Relaxed structures: amorphous SiO2/HfO2 with an oxide layer of 75% Ti and 25% Zr

Each slab has the added oxide between SiO2 below and HfO2 above. Learned potentials melted, quenched and relaxed it. DFT then relaxed only its middle, for up to 12 steps.

A slab (Hf24O112Si24Ti6Zr2), relaxed in r2SCAN:
168
Lattice="10.5 0 0 0 10.5 0 0 0 29" pbc="T T F"
O 3.506 0.895 5.243
O 6.03 0.002 5.37
O 0.724 1.404 5.394
O 8.492 1.073 5.471
O 3.828 8.836 5.682
Si 4.524 10.298 5.906
Si 2.151 1.126 6.126
O 1.508 7.546 6.244
Si 7.138 0.727 6.316
Si 9.848 1.529 6.251
O 7.426 4.479 6.3
O 4.62 3.964 6.355
O 1.972 4.996 6.452
O 9.909 5.659 6.534
O 9.697 3.078 6.657
Si 2.565 8.672 6.726
O 1.912 10.171 6.848
O 6.497 2.115 6.887
Si 0.924 6.165 6.918
O 2.488 2.455 7.022
Si 6.124 3.7 6.958
Si 3.104 3.962 7.023
Si 8.919 4.444 7.005
O 4.598 0.019 7.544
O 7.571 10.186 7.5
O 9.974 0.565 7.564
O 3.237 8.404 8.201
Si 8.942 10.105 8.382
O 6.092 4.233 8.502
O 3.309 4.565 8.488
O 0.801 6.593 8.487
O 8.658 4.427 8.624
O 9.435 8.549 8.616
Si 4.135 9.627 8.829
Si 0.079 7.719 9.418
Si 7.3 4.58 9.498
O 5.439 9.036 9.552
O 8.844 0.226 9.886
O 7.22 6.11 10.011
O 3.212 10.259 10.007
Si 3.4 4.035 10.052
O 1.065 8.835 10.052
O 4.448 2.792 10.189
O 6.272 0.836 10.341
O 7.082 3.423 10.61
O 1.944 3.638 10.682
O 9.986 6.952 10.682
Si 2.426 9.099 10.849
Si 6.133 9.768 10.829
O 10.409 2.035 10.879
Si 5.867 2.337 10.867
O 3.959 5.233 10.97
O 3.253 7.723 10.962
O 7.362 8.685 11.102
Si 9.382 0.852 11.282
Si 7.133 7.07 11.325
Si 0.627 3.302 11.572
O 10.056 4.524 11.587
Si 4.089 6.611 11.774
O 5.654 6.933 11.921
Si 9.738 6.057 11.985
O 5.238 9.836 12.163
O 10.225 10.255 12.174
O 8.236 1.393 12.294
O 8.194 6.414 12.374
O 2.29 9.606 12.403
O 5.7 2.292 12.468
O 0.946 2.923 13.126
O 0.133 6.445 13.259
O 3.604 6.583 13.317
Ti 7.06 1.896 13.646
Ti 0.802 9.959 13.584
Zr 4.013 10.234 13.673
O 3.125 1.456 13.87
O 7.466 3.496 14.42
O 10.346 8.749 14.582
O 0.139 0.868 14.66
Si 0.654 2.467 14.655
O 5.484 1.258 14.753
Ti 4.575 6.025 14.782
O 7.91 0.659 14.902
O 4.454 4.271 14.875
O 6.331 6.39 14.95
O 2.3 9.648 15.008
O 4.949 9.173 15.053
O 9.932 3.335 15.229
Zr 0.092 6.677 15.199
Hf 3.766 2.503 15.431
O 1.66 5.534 15.371
O 7.597 8.762 15.483
Si 8.486 3.899 15.604
O 1.821 2.643 15.722
O 8.781 5.556 15.657
Hf 9.265 10.015 15.869
Hf 6.23 10.289 15.972
Ti 7.528 7.035 16.118
O 4.022 6.698 16.444
O 1.322 7.598 16.802
Ti 1.998 9.292 16.771
O 9.338 7.759 16.857
O 7.992 3.333 17.041
Ti 2.382 5.73 17.032
O 4.341 1.432 17.1
O 0.4 10.207 17.276
O 8.029 0.126 17.399
O 3.235 4.198 17.485
O 5.889 9.284 17.706
O 6.802 6.856 17.77
O 3.373 9.217 17.91
O 0.633 5.472 17.988
Hf 4.677 7.631 18.217
O 10.276 2.204 18.437
Hf 8.202 1.98 18.562
Hf 10.275 7.31 18.563
O 2.98 6.519 18.781
Hf 4.212 1.212 19.01
O 6.305 1.012 19.248
Hf 0.441 0.217 19.34
Hf 10.479 4.046 19.284
O 9.098 5.744 19.348
Hf 7.183 9.717 19.263
O 2.275 0.925 19.441
Hf 3.645 4.649 19.422
O 5.357 5.752 19.44
O 0.888 8.701 19.431
O 8.903 0.384 19.702
O 4.771 2.998 19.726
Hf 7.223 6.353 19.765
O 8.529 8.138 19.751
O 1.83 3.696 19.93
O 5.704 8.296 19.921
O 8.637 3.319 19.96
O 0.074 4.614 21.518
O 3.559 4.615 21.518
O 7.064 4.614 21.514
O 0.073 9.866 21.522
O 3.568 9.864 21.526
O 7.071 9.864 21.527
O 0.073 2.088 21.721
O 3.571 2.087 21.719
O 7.075 2.089 21.716
O 0.067 7.34 21.713
O 3.567 7.339 21.719
O 7.068 7.338 21.71
Hf 1.821 3.205 22.006
Hf 5.321 3.204 22
Hf 8.824 3.203 22.003
Hf 1.817 8.456 22.007
Hf 5.318 8.456 22.01
Hf 8.819 8.456 22.006
Hf 0.073 0.617 23.11
Hf 3.572 0.619 23.109
Hf 7.074 0.621 23.109
Hf 0.067 5.87 23.103
Hf 3.564 5.866 23.104
Hf 7.066 5.869 23.099
O 1.824 1.768 23.537
O 5.325 1.768 23.529
O 8.822 1.769 23.536
O 1.818 4.576 23.48
O 5.314 4.575 23.469
O 8.818 4.578 23.47
O 1.813 7.018 23.533
O 5.319 7.016 23.531
O 8.814 7.018 23.53
O 1.82 9.825 23.481
O 5.321 9.826 23.483
O 8.826 9.825 23.48

A slab (Hf24O112Si24Ti6Zr2), relaxed in r2SCAN:
168
Lattice="10.5 0 0 0 10.5 0 0 0 29" pbc="T T F"
O 4.682 3.587 5.268
O 5.248 6.187 5.345
O 3.889 1.062 5.352
O 7.399 4.626 5.38
O 4.439 8.883 5.442
O 2.062 2.992 5.704
O 0.279 1.008 5.784
Si 5.783 4.693 5.763
Si 3.622 2.554 5.991
O 9.86 3.636 5.956
O 8.658 9.953 6.04
O 9.553 6.292 6.114
Si 5.192 7.603 6.14
Si 4.602 10.347 6.149
O 6.201 0.14 6.317
Si 0.587 2.57 6.276
Si 8.778 4.847 6.28
O 6.732 8.081 6.417
O 0.325 8.695 6.551
Si 10.162 10.208 6.582
Si 7.301 9.563 6.819
Si 10.303 7.266 7.205
O 5.727 4.439 7.355
O 4.367 7.405 7.51
O 3.867 2.398 7.61
O 4.069 10.345 7.694
O 8.222 4.952 7.827
O 1.017 6.368 7.821
O 0.714 2.523 7.892
O 10.142 0.188 8.136
O 9.318 7.638 8.449
O 7.586 9.566 8.422
Si 6.739 4.906 8.513
Si 4.22 1.172 8.636
Si 10.347 1.604 8.903
O 8.687 2.003 9.044
Si 4.479 6.776 8.983
O 5.849 1.346 9.119
O 3.224 5.746 9.146
O 5.992 6.186 9.14
Si 1.618 5.985 9.286
O 6.711 3.712 9.533
Si 8.541 8.664 9.461
Si 7.174 2.171 9.676
O 0.895 4.654 9.914
O 3.354 1.081 9.953
O 4.316 7.864 10.146
O 0.394 1.347 10.366
O 1.33 7.184 10.368
O 7.659 7.785 10.527
O 9.52 9.56 10.486
O 9.336 5.914 10.841
O 1.738 9.778 10.949
Si 0.246 10.407 11.149
Si 3.038 0.225 11.277
O 7.326 2.272 11.31
Si 10.482 4.851 11.259
Si 7.984 6.506 11.516
O 7 5.209 11.559
Si 4.209 8.124 11.722
O 4.209 9.745 11.797
O 9.792 3.561 11.909
Si 1.274 7.174 12.013
Si 6.838 3.679 12.056
O 2.674 1.284 12.428
O 0.922 5.614 12.367
O 5.317 3.37 12.543
O 2.815 7.548 12.46
O 0.225 0.378 12.729
O 5.187 7.329 12.7
O 0.232 8.132 12.786
O 8.201 6.962 13.04
Si 1.46 1.2 13.495
O 7.578 3.55 13.566
Ti 9.593 2.995 13.683
O 0.921 2.679 13.864
O 5.52 0.726 14.224
Ti 4.054 6.854 14.201
Hf 9.33 8.011 14.242
Hf 5.722 2.627 14.311
O 8.973 1.451 14.464
O 2.39 6.02 14.682
O 2.061 0.58 14.861
O 7.723 9.275 14.895
O 9.725 4.273 15.003
O 5.069 5.492 14.956
O 4.406 8.335 15.096
O 4.064 3.038 15.408
O 10.27 6.746 15.444
Hf 5.806 9.783 15.536
Ti 8.836 0.277 15.81
Zr 1.201 4.995 15.835
O 10.096 9.327 15.808
Ti 8.044 4.775 15.851
O 7.401 6.475 15.981
O 6.604 3.508 16.083
Hf 2.937 1.538 16.334
O 7.152 0.609 16.548
Ti 4.78 4.534 16.455
O 1.52 2.99 16.797
O 4.69 0.61 16.912
O 3.186 5.238 16.972
Hf 0.14 7.891 17.164
O 9.512 1.169 17.258
O 8.72 4.673 17.44
O 5.859 8.632 17.408
O 0.928 6.003 17.595
O 2.042 8.342 17.611
Ti 6.873 7.178 17.663
O 2.053 0.589 17.864
O 5.609 5.738 17.856
O 8.723 7.556 17.9
Hf 6.247 1.697 17.979
O 4.755 3.164 18.091
Hf 0.469 1.811 18.337
Zr 2.759 6.508 18.465
O 7.137 3.126 19.156
O 0.143 8.564 19.212
Hf 1.996 9.668 19.346
Hf 8.86 4.352 19.44
O 6.463 0.443 19.466
O 10.419 3.251 19.473
Hf 5.499 4.46 19.491
O 3.616 8.105 19.47
Hf 5.282 9.293 19.492
O 6.948 8.097 19.623
O 0.457 0.501 19.89
O 3.692 5.41 19.887
O 9.99 6.005 19.925
Hf 8.966 7.808 19.907
O 3.692 0.133 19.964
O 7.167 5.576 19.986
O 1.832 4.271 21.587
O 5.331 4.271 21.586
O 8.826 4.273 21.589
O 1.841 9.521 21.583
O 5.343 9.521 21.587
O 8.837 9.523 21.584
O 5.335 1.549 21.784
O 1.834 1.551 21.777
O 8.834 1.553 21.78
O 1.835 6.8 21.781
O 5.338 6.8 21.783
O 8.836 6.801 21.782
Hf 0.084 0.438 22.062
Hf 3.585 0.437 22.067
Hf 7.085 0.436 22.07
Hf 0.084 5.687 22.069
Hf 3.585 5.687 22.067
Hf 7.085 5.686 22.071
Hf 1.832 3.022 23.17
Hf 5.332 3.024 23.172
Hf 8.832 3.023 23.174
Hf 1.838 8.275 23.169
Hf 5.34 8.274 23.173
Hf 8.838 8.274 23.17
O 0.077 4.318 23.543
O 3.58 4.322 23.544
O 7.075 4.319 23.547
O 0.088 9.57 23.536
O 3.59 9.572 23.544
O 7.091 9.57 23.546
O 0.084 1.875 23.594
O 3.579 1.879 23.592
O 7.083 1.876 23.598
O 0.089 7.128 23.597
O 3.587 7.13 23.592
O 7.089 7.126 23.598

A slab (Hf24O112Si24Ti6Zr2), relaxed in r2SCAN:
168
Lattice="10.5 0 0 0 10.5 0 0 0 29" pbc="T T F"
O 6.951 3.549 5.198
O 6.337 0.711 5.267
O 8.089 6.135 5.523
O 4.456 2.57 5.568
O 9.718 8.455 5.58
Si 6.037 2.273 5.709
O 7.079 8.586 5.75
O 1.895 8.942 5.732
O 0.237 0.528 5.875
Si 8.378 7.651 6.115
O 2.039 2.406 6.205
Si 7.242 4.876 6.17
Si 0.393 9.435 6.173
O 4.548 9.423 6.239
Si 6.135 9.835 6.189
O 3.613 6.975 6.259
O 5.799 5.492 6.564
Si 3.227 8.515 6.587
O 9.952 2.892 6.696
Si 0.662 1.818 6.781
Si 3.451 2.865 6.824
O 3.433 4.455 7.106
Si 4.321 5.8 7.13
O 6.229 2.314 7.307
O 8.01 4.345 7.515
O 8.595 7.397 7.703
O 6.647 10.227 7.686
O 0.296 9.447 7.787
Si 8.977 3.139 7.978
O 3.767 2.085 8.241
O 2.76 8.645 8.161
Si 6.831 1.205 8.307
O 0.946 1.65 8.391
O 8.358 1.677 8.409
O 4.397 6.359 8.626
Si 1.286 8.733 8.848
O 0.512 7.299 9.025
Si 9.379 7.424 9.111
O 9.846 3.533 9.275
O 5.932 1.329 9.628
Si 0.663 2.65 9.636
Si 4.304 1.52 9.67
O 8.914 6.098 9.869
O 1.807 3.727 9.974
O 9.041 8.698 10.123
O 3.69 0.125 10.163
Si 4.256 6.531 10.261
O 1.546 9.283 10.311
O 4.012 8.089 10.678
O 0.509 1.743 10.944
O 4.032 2.578 10.869
O 2.962 5.784 10.91
O 5.623 5.894 10.921
Si 3.041 9.383 10.987
Si 1.849 4.683 11.29
Si 9.328 5.774 11.394
O 0.327 5.216 11.544
O 8.086 4.834 11.832
Si 9.064 8.711 11.766
O 8.272 1.212 11.865
Si 6.534 5.256 12.119
O 9.29 7.179 12.241
O 5.69 0.773 12.399
O 7.596 9.228 12.361
Ti 4.854 2.413 12.468
O 2.68 9.589 12.531
O 10.148 9.669 12.52
Si 7.198 0.301 12.605
Zr 10.145 1.285 12.572
O 2.216 3.946 12.702
O 5.892 3.872 12.682
O 6.643 6.353 13.295
O 9.884 3.025 13.644
O 1.328 1.06 13.831
O 4 2.232 14.02
O 7.463 0.533 14.249
Zr 2.106 2.827 14.332
Hf 1.65 9.456 14.266
O 3.43 8.447 14.677
O 0.814 7.633 14.936
Si 9.638 3.774 15.048
O 9.555 5.422 14.964
Hf 6.686 6.813 15.148
O 10.103 10.097 15.149
Ti 8.495 9.642 15.265
O 6.117 8.634 15.401
O 4.868 5.982 15.466
O 8.76 7.758 15.58
Si 10.164 6.791 15.671
Hf 6.531 1.601 15.843
O 8.305 3.175 15.813
O 0.576 3.514 15.775
Ti 4.315 9.237 15.905
O 2.48 10.314 15.99
O 2.983 3.573 16.114
O 5.051 0.492 16.19
O 5.843 3.485 16.308
Ti 4.414 4.678 16.537
O 7.876 0.184 16.676
O 7.461 5.912 16.859
O 0.265 6.334 17.198
Hf 7.551 3.995 17.632
O 3.619 8.505 17.592
Hf 1.412 3.682 17.692
O 1.229 1.798 17.818
O 2.858 5.427 17.791
O 0.841 8.915 17.826
Hf 2.03 0.087 17.964
O 9.574 4.032 17.961
O 6.654 1.889 18.091
O 5.432 5.378 18.078
Hf 2.039 7.232 18.136
O 6.389 8.765 18.177
Ti 7.227 10.47 18.442
Ti 7.162 6.808 18.581
O 3.5 3.262 18.928
O 3.731 0.214 19.044
O 8.802 7.458 18.994
O 7.839 5.197 19.29
O 8.711 10.338 19.287
Hf 9.887 5.502 19.351
Hf 4.72 8.798 19.417
Hf 4.924 1.948 19.459
Hf 10.172 9.016 19.498
O 0.97 4.276 19.637
Hf 4.206 5.141 19.572
O 3.418 7.152 19.681
O 0.757 7.143 19.823
O 6.013 0.116 19.94
O 1.028 10.404 19.902
O 5.79 3.679 19.999
O 5.965 7.123 19.982
O 4.806 1.903 21.576
O 10.057 1.902 21.57
O 4.806 5.402 21.577
O 10.057 5.403 21.571
O 4.807 8.902 21.576
O 10.058 8.902 21.572
O 2.084 1.897 21.772
O 7.332 1.898 21.772
O 2.084 5.398 21.77
O 7.333 5.399 21.771
O 2.086 8.898 21.768
O 7.335 8.897 21.772
Hf 0.973 0.147 22.055
Hf 6.222 0.147 22.061
Hf 0.972 3.648 22.055
Hf 6.221 3.648 22.06
Hf 0.972 7.148 22.054
Hf 6.221 7.148 22.06
Hf 3.557 1.896 23.161
Hf 8.81 1.897 23.156
Hf 3.556 5.397 23.16
Hf 8.809 5.397 23.157
Hf 3.557 8.896 23.159
Hf 8.81 8.896 23.158
O 4.853 0.149 23.533
O 10.104 0.151 23.528
O 4.853 3.649 23.535
O 10.104 3.649 23.527
O 4.853 7.15 23.534
O 10.105 7.15 23.529
O 2.412 0.147 23.583
O 7.664 0.147 23.584
O 2.412 3.648 23.583
O 7.664 3.648 23.583
O 2.411 7.147 23.582
O 7.664 7.147 23.585

A slab (Hf24O112Si24Ti6Zr2), relaxed in r2SCAN:
168
Lattice="10.5 0 0 0 10.5 0 0 0 29" pbc="T T F"
O 7.549 8.555 5.199
O 10.416 8.448 5.335
O 9.002 6.321 5.38
O 5.518 10.246 5.543
O 6.22 2.295 5.73
Si 8.935 7.883 5.74
O 3.552 1.296 5.84
O 8.865 1.651 5.923
O 2.024 6.709 5.992
O 2.268 9.375 5.952
O 0.997 1.225 6.069
O 0.493 4.634 6.138
Si 5.123 1.172 6.22
O 8.237 4.099 6.19
Si 1.264 8.144 6.239
Si 6.49 9.203 6.278
Si 7.66 2.62 6.442
Si 9.44 5.14 6.408
Si 2.34 0.419 6.474
Si 10.136 1.412 6.893
Si 1.809 5.321 6.859
O 5.609 8.139 7.133
O 3.163 4.462 7.161
O 8.773 8.165 7.348
O 7.305 10.165 7.326
O 9.89 0.076 7.772
O 0.75 8.021 7.788
O 5.156 1.197 7.858
O 10.246 2.674 7.922
O 9.471 5.821 7.886
O 7.465 2.416 8.046
O 2.434 0.303 8.084
Si 8.641 9.618 8.05
O 1.423 5.681 8.412
O 5.323 3.706 8.558
Si 4.047 4.688 8.553
O 4.529 6.225 8.564
Si 0.167 6.698 8.584
Si 5.025 7.752 8.609
Si 6.013 2.256 8.755
O 3.753 8.69 9.025
Si 2.783 9.951 9.443
Si 10.309 2.858 9.53
O 6.281 7.748 9.616
O 8.46 9.334 9.625
O 9.852 4.354 9.848
O 3.303 4.358 9.947
O 10.353 6.915 10.122
O 1.309 2.701 10.19
O 9.297 1.913 10.332
O 3.741 0.335 10.424
O 6.13 2.102 10.368
O 1.469 9.59 10.376
Si 7.226 8.716 10.493
O 6.284 9.993 10.795
Si 10.239 5.495 10.892
Si 2.207 3.811 10.957
Si 4.83 10.205 11.448
O 1.233 5.069 11.488
O 7.763 7.933 11.778
Si 0.776 9.679 11.893
Si 9.33 1.709 11.958
Si 6.299 1.991 11.991
O 9.092 5.57 11.971
O 10.425 0.537 12.1
O 4.378 8.792 12.052
O 7.776 1.438 12.348
O 10.275 8.459 12.278
O 2.845 3.462 12.416
O 5.114 0.908 12.536
O 9.751 3.038 12.811
O 5.814 3.202 12.933
Si 8.833 8.16 12.996
O 1.97 9.6 12.996
O 2.9 6.702 13.444
Ti 9.489 4.738 13.549
Ti 3.326 8.488 13.498
Ti 2.324 5.02 13.576
O 8.25 9.461 13.765
O 8.991 6.915 14.059
Zr 4.257 2.612 14.157
O 0.636 5.084 14.247
O 10.217 0.55 14.82
O 3.411 4.271 14.786
O 4.324 9.105 14.832
O 2.781 1.273 14.89
O 8.547 4.537 15.077
Ti 8.543 10.088 15.444
Ti 1.097 0.693 15.786
O 5.2 1.781 15.763
O 9.597 8.726 16.022
Hf 4.021 0.092 16.11
Zr 9.381 6.709 16.129
O 8.066 1.602 16.165
O 2.037 9.541 16.175
O 7.082 9.447 16.292
Hf 9.222 3.26 16.472
O 0.563 2.338 16.632
O 10.347 4.975 16.985
O 7.91 6.747 17.411
O 2.934 0.758 17.738
Hf 6.543 2.018 17.653
O 7.826 3.69 17.795
O 2.637 7.121 17.827
O 0.106 7.287 17.828
O 5.314 10.46 17.757
O 0.319 0.144 17.859
O 5.391 3.843 17.934
O 5.536 7.064 18.038
Hf 1.44 8.853 18.043
O 2.347 3.734 18.121
Hf 6.632 8.779 18.097
Hf 1.433 5.545 18.283
Ti 6.691 5.353 18.448
Hf 1.487 1.963 18.512
O 7.816 0.879 18.703
O 8.254 8.808 19.234
Hf 4.042 7.205 19.429
O 2.944 9.071 19.373
Hf 9.436 0.113 19.46
Hf 4.148 0.293 19.486
Hf 4.029 3.737 19.47
Hf 9.315 7.054 19.492
O 5.465 1.931 19.667
O 2.957 5.51 19.737
O 7.904 5.66 19.691
O 0.07 1.806 19.871
O 2.924 1.956 19.934
O 5.411 5.411 19.904
O 0.277 5.652 19.868
O 0.221 8.901 19.858
O 5.447 8.989 19.871
O 4.285 0.204 21.559
O 9.536 0.202 21.55
O 4.28 3.707 21.561
O 9.533 3.71 21.551
O 4.282 7.204 21.56
O 9.533 7.203 21.55
O 1.563 0.199 21.75
O 6.81 0.201 21.751
O 1.56 3.698 21.753
O 6.807 3.703 21.756
O 1.56 7.198 21.755
O 6.809 7.201 21.756
Hf 0.45 1.948 22.035
Hf 5.697 1.951 22.044
Hf 0.447 5.449 22.038
Hf 5.695 5.452 22.046
Hf 0.45 8.948 22.035
Hf 5.698 8.952 22.044
Hf 3.033 0.198 23.142
Hf 8.287 0.2 23.136
Hf 3.031 3.697 23.145
Hf 8.285 3.702 23.138
Hf 3.032 7.198 23.145
Hf 8.286 7.2 23.139
O 4.328 1.951 23.516
O 9.58 1.954 23.505
O 4.326 5.452 23.519
O 9.579 5.454 23.512
O 4.328 8.95 23.516
O 9.58 8.95 23.507
O 1.886 1.946 23.566
O 7.141 1.951 23.566
O 1.885 5.446 23.568
O 7.138 5.451 23.569
O 1.886 8.95 23.566
O 7.14 8.953 23.567

A slab (Hf24O112Si24Ti6Zr2), relaxed in r2SCAN:
168
Lattice="10.5 0 0 0 10.5 0 0 0 29" pbc="T T F"
O 5.884 4.93 5.232
O 6.747 2.186 5.318
O 7.482 9.965 5.384
O 4.007 6.961 5.516
O 6.456 7.503 5.53
O 4.28 2.982 5.681
O 2.08 8.963 5.724
O 2.395 1.121 5.8
Si 5.82 3.424 5.888
O 1.711 3.65 5.884
O 1.597 6.34 5.854
Si 5.43 6.338 5.96
Si 7.099 0.85 6.184
Si 2.645 7.499 6.206
O 8.898 7.745 6.243
Si 7.484 8.54 6.196
Si 2.865 2.581 6.321
O 9.919 5.189 6.303
Si 1.023 4.974 6.495
Si 1.762 10.338 6.555
O 0.201 0.15 6.884
O 5.765 0.5 7.084
Si 9.241 6.435 7.133
O 8.332 1.097 7.204
O 6.34 3.605 7.429
O 5.428 6.012 7.575
O 7.07 8.876 7.744
O 7.943 5.783 7.824
O 2.886 7.628 7.811
O 3.097 2.569 7.92
Si 9.657 0.679 8.015
O 2.472 10.2 7.998
O 1.308 4.886 8.097
Si 6.574 5.019 8.211
O 10.321 6.966 8.254
Si 6.027 9.979 8.335
Si 3.154 8.936 8.732
O 10.076 2.051 8.809
Si 2.231 3.701 8.921
O 4.735 9.194 8.863
O 9.687 10.187 9.344
O 6.669 0.071 9.687
O 6.704 4.841 9.792
O 3.199 4.585 9.901
Si 10.372 6.721 9.897
O 1.305 3.031 10.116
Si 10.197 2.731 10.218
O 2.695 9.1 10.278
O 9.157 3.939 10.383
O 8.842 6.483 10.361
O 0.805 5.543 10.528
Si 8.072 5.096 10.675
O 0.487 7.976 10.716
O 6.22 8.148 11
Si 6.784 9.671 11.049
Si 9.646 10.485 10.989
Si 2.315 5.296 11.104
O 9.691 1.603 11.24
O 2.882 6.816 11.327
Si 1.971 8.177 11.372
O 8.33 9.681 11.468
O 0.203 10.08 12.143
O 7.5 5.129 12.158
O 5.976 10.425 12.219
O 5.872 2.492 12.344
O 2.355 4.568 12.541
Ti 5.485 7.38 12.496
O 4.937 5.632 12.851
Ti 6.193 4.13 13.031
O 1.943 8.578 12.971
O 4.352 8.581 13.147
Si 6.339 1.163 13.161
O 7.922 1.275 13.451
O 6.791 7.516 13.74
Zr 0.245 9.599 14.076
Zr 3.314 5.003 14.245
Si 3.154 8.45 14.278
O 7.358 3.764 14.379
O 4.877 3.718 14.481
O 5.615 0.87 14.636
O 10.278 3.335 14.665
O 3.05 6.899 14.678
O 9.587 8.127 14.654
Ti 8.892 2.102 14.765
O 9.943 0.643 15.044
O 1.992 9.29 15.243
Hf 7.866 7.51 15.281
O 4.291 8.985 15.609
O 1.805 4.888 15.739
Si 0.834 3.548 15.894
O 1.924 2.336 16.002
Hf 6.196 3.894 16.06
Ti 5.491 10.274 16.053
O 7.473 5.738 16.243
O 7.138 9.15 16.174
O 7.763 2.216 16.28
O 4.452 5.23 16.348
O 10.405 3.672 17.23
O 4.073 0.31 17.302
Ti 3.063 5.604 17.343
Hf 2.685 9.046 17.271
O 4.846 2.882 17.355
O 1.296 7.554 17.593
Hf 2.845 2.005 17.748
O 3.741 7.339 17.659
O 6.451 0.288 17.799
O 1.597 0.235 17.874
O 6.416 7.489 18.018
O 7.024 3.918 18.083
O 2.325 3.958 18.151
O 8.899 7.766 18.173
Ti 7.56 9.115 18.157
Hf 7.912 1.867 18.252
Hf 7.763 5.885 18.287
O 8.916 10.472 18.416
O 4.163 5.4 19.044
O 9.495 5.462 19.126
Hf 0.455 3.917 19.168
Hf 0.223 7.255 19.202
Hf 0.208 0.468 19.319
O 9.498 2.295 19.297
Hf 5.251 3.679 19.266
Hf 4.938 7.284 19.322
O 3.938 9.144 19.319
Hf 5.076 0.294 19.367
O 4.037 2.009 19.559
O 1.437 2.091 19.701
O 6.597 2.008 19.791
O 1.385 5.704 19.811
O 6.519 5.665 19.85
O 0.885 9.101 19.829
O 6.64 9.246 19.8
O 0.13 0.375 21.44
O 5.382 0.372 21.442
O 5.377 3.862 21.444
O 0.129 7.361 21.44
O 5.38 7.362 21.438
O 0.127 3.862 21.45
O 2.655 0.365 21.631
O 7.905 0.368 21.638
O 2.651 3.861 21.644
O 7.902 3.865 21.647
O 2.651 7.359 21.628
O 7.902 7.367 21.635
Hf 1.535 2.112 21.93
Hf 6.787 2.116 21.932
Hf 1.535 5.609 21.929
Hf 6.787 5.615 21.927
Hf 1.539 9.113 21.917
Hf 6.79 9.117 21.925
Hf 4.121 0.362 23.021
Hf 9.374 0.366 23.025
Hf 4.122 3.86 23.027
Hf 9.371 3.864 23.033
Hf 4.12 7.359 23.017
Hf 9.371 7.365 23.022
O 0.163 2.112 23.404
O 5.411 2.114 23.401
O 0.161 5.617 23.401
O 5.411 5.614 23.393
O 0.163 9.117 23.384
O 2.972 9.11 23.442
O 5.41 9.113 23.389
O 2.971 2.108 23.456
O 8.223 2.115 23.461
O 2.972 5.615 23.453
O 8.221 5.62 23.455
O 8.224 9.116 23.453
